Relaxed structures: InOBr on HfS2

In the stack, the two sheets are strained by up to about 3% to share a cell.

The stack (Br12Hf8In12O12S16), relaxed in r2SCAN+rVV10:
60
Lattice="7.2619 0 0 -3.631 12.377 0 0 0 26.1442" pbc="T T F"
S -0.002 2.073 6.986
S 3.629 2.073 6.986
S 1.813 5.165 6.985
S 5.444 5.165 6.985
S -0.002 8.263 6.991
S 3.629 8.263 6.991
S -1.819 11.351 6.988
S 1.812 11.351 6.988
Hf 0 0 8.436
Hf 3.631 0 8.436
Hf 1.816 3.096 8.434
Hf 5.447 3.096 8.434
Hf 0 6.187 8.436
Hf 3.631 6.187 8.436
Hf -1.815 9.283 8.442
Hf 1.816 9.283 8.442
S 1.811 1.028 9.877
S 5.442 1.028 9.877
S 0.003 4.118 9.887
S 3.634 4.118 9.887
S -1.818 7.207 9.884
S 1.813 7.207 9.884
S -0.001 10.309 9.897
S 3.63 10.309 9.897
Br 2.119 4.298 13.244
Br 5.75 4.298 13.244
Br -1.501 8.428 13.25
Br 2.13 8.428 13.25
Br 2.131 0.163 13.254
Br 5.762 0.163 13.254
In 0.311 0.169 15.212
In 3.942 0.169 15.212
In 0.311 4.296 15.21
In 3.942 4.296 15.21
In 0.311 8.421 15.211
In 3.941 8.421 15.211
O 0.31 2.233 15.852
O 3.941 2.233 15.852
O 0.311 6.359 15.854
O 3.942 6.358 15.854
O 0.311 10.484 15.855
O 3.942 10.484 15.855
O 2.126 0.17 16.529
O 5.757 0.17 16.529
O 2.127 4.294 16.527
O 5.757 4.294 16.527
O -1.505 8.421 16.528
O 2.126 8.421 16.528
In 2.125 2.232 17.17
In 5.756 2.232 17.17
In -1.504 6.357 17.171
In 2.127 6.358 17.171
In -1.504 10.484 17.171
In 2.127 10.484 17.171
Br 0.311 2.232 19.131
Br 3.942 2.232 19.131
Br 0.311 6.358 19.133
Br 3.942 6.358 19.133
Br 0.31 10.484 19.132
Br 3.941 10.484 19.132
